Relaxed surfaces of Rh6Pt3Sn (R-3m)

Miller indices refer to the conventional cell with roughly a = 5.4 Å, c = 33.9 Å. A slab's termination, or an adsorbate's site, needn't be the most stable one. Unless it was free, the lattice is the bulk crystal's, which may come from another functional.

A (0001) slab (6 Pt, 12 Rh and 2 Sn atoms), relaxed in RPBE:
20
Lattice="5.5751 0 0 -2.7875 4.8282 0 0 0 23.4089" pbc="T T F"
Sn 0 0 6.956
Pt 2.788 0.009 7.262
Pt 1.402 2.409 7.262
Pt 4.173 2.409 7.262
Rh 0 1.608 9.54
Rh -1.395 4.024 9.54
Rh 1.395 4.024 9.54
Rh 2.788 1.609 9.552
Rh 1.394 0.805 11.704
Rh 4.181 0.805 11.704
Rh 0 3.219 11.704
Rh 2.788 3.219 11.704
Rh 0 0 13.857
Rh 2.788 0.001 13.868
Rh 1.395 2.413 13.868
Rh 4.18 2.413 13.868
Pt 0 1.6 16.147
Pt -1.402 4.028 16.147
Pt 1.402 4.028 16.147
Sn 2.788 1.609 16.453

A (0001) slab with CO added as an adsorbate (1 C, 1 O, 6 Pt, 12 Rh and 2 Sn atoms), relaxed in RPBE with the first 12 atoms held:
22
Lattice="5.5751 0 0 -2.7875 4.8282 0 0 0 23.4089" pbc="T T F"
Sn 0 0 5.706
Pt 2.788 0.009 6.012
Pt 1.402 2.409 6.012
Pt 4.173 2.409 6.012
Rh 0 1.608 8.29
Rh 2.788 1.609 8.302
Rh -1.395 4.024 8.29
Rh 1.395 4.024 8.29
Rh 1.394 0.805 10.454
Rh 4.181 0.805 10.454
Rh 0 3.219 10.454
Rh 2.788 3.219 10.454
Rh 1.377 2.425 12.607
Rh -2.778 4.825 12.636
Rh -0.025 4.816 12.649
Rh -1.393 2.446 12.651
Pt 0.007 1.593 14.896
Sn 2.792 1.605 14.948
Pt 1.41 4.026 14.895
Pt -1.375 4.01 15.23
C -1.408 4.023 17.102
O -1.421 4.017 18.259

A (0001) slab with CO added as an adsorbate (1 C, 1 O, 6 Pt, 12 Rh and 2 Sn atoms), relaxed in RPBE with the first 12 atoms held:
22
Lattice="5.5751 0 0 -2.7875 4.8282 0 0 0 23.4089" pbc="T T F"
Sn 0 0 5.706
Pt 2.788 0.009 6.012
Pt 1.402 2.409 6.012
Pt 4.173 2.409 6.012
Rh 0 1.608 8.29
Rh 2.788 1.609 8.302
Rh -1.395 4.024 8.29
Rh 1.395 4.024 8.29
Rh 1.394 0.805 10.454
Rh 4.181 0.805 10.454
Rh 0 3.219 10.454
Rh 2.788 3.219 10.454
Rh -1.386 2.417 12.621
Rh 1.383 2.417 12.621
Rh -0.001 4.814 12.62
Rh 2.786 4.825 12.68
Sn 2.783 1.6 14.964
Pt -0.005 1.589 15.071
Pt -1.411 4.023 15.067
Pt 1.4 4.023 15.075
C -0.001 3.21 16.471
O -0.011 3.209 17.658

A (0001) slab with CO added as an adsorbate (1 C, 1 O, 6 Pt, 12 Rh and 2 Sn atoms), relaxed in RPBE with the first 12 atoms held:
22
Lattice="5.5751 0 0 -2.7875 4.8282 0 0 0 23.4089" pbc="T T F"
Sn 0 0 5.706
Pt 2.788 0.009 6.012
Pt 1.402 2.409 6.012
Pt 4.173 2.409 6.012
Rh 0 1.608 8.29
Rh 2.788 1.609 8.302
Rh -1.395 4.024 8.29
Rh 1.395 4.024 8.29
Rh 1.394 0.805 10.454
Rh 4.181 0.805 10.454
Rh 0 3.219 10.454
Rh 2.788 3.219 10.454
Rh 0 0.002 12.616
Rh -1.382 2.423 12.642
Rh 1.381 2.422 12.642
Rh -0.001 4.816 12.642
Sn 2.788 1.611 14.972
Pt 0.001 1.613 15.057
Pt -1.39 4.023 15.058
Pt 1.393 4.022 15.054
C 0.002 0.001 16.459
O 2.786 4.828 17.647
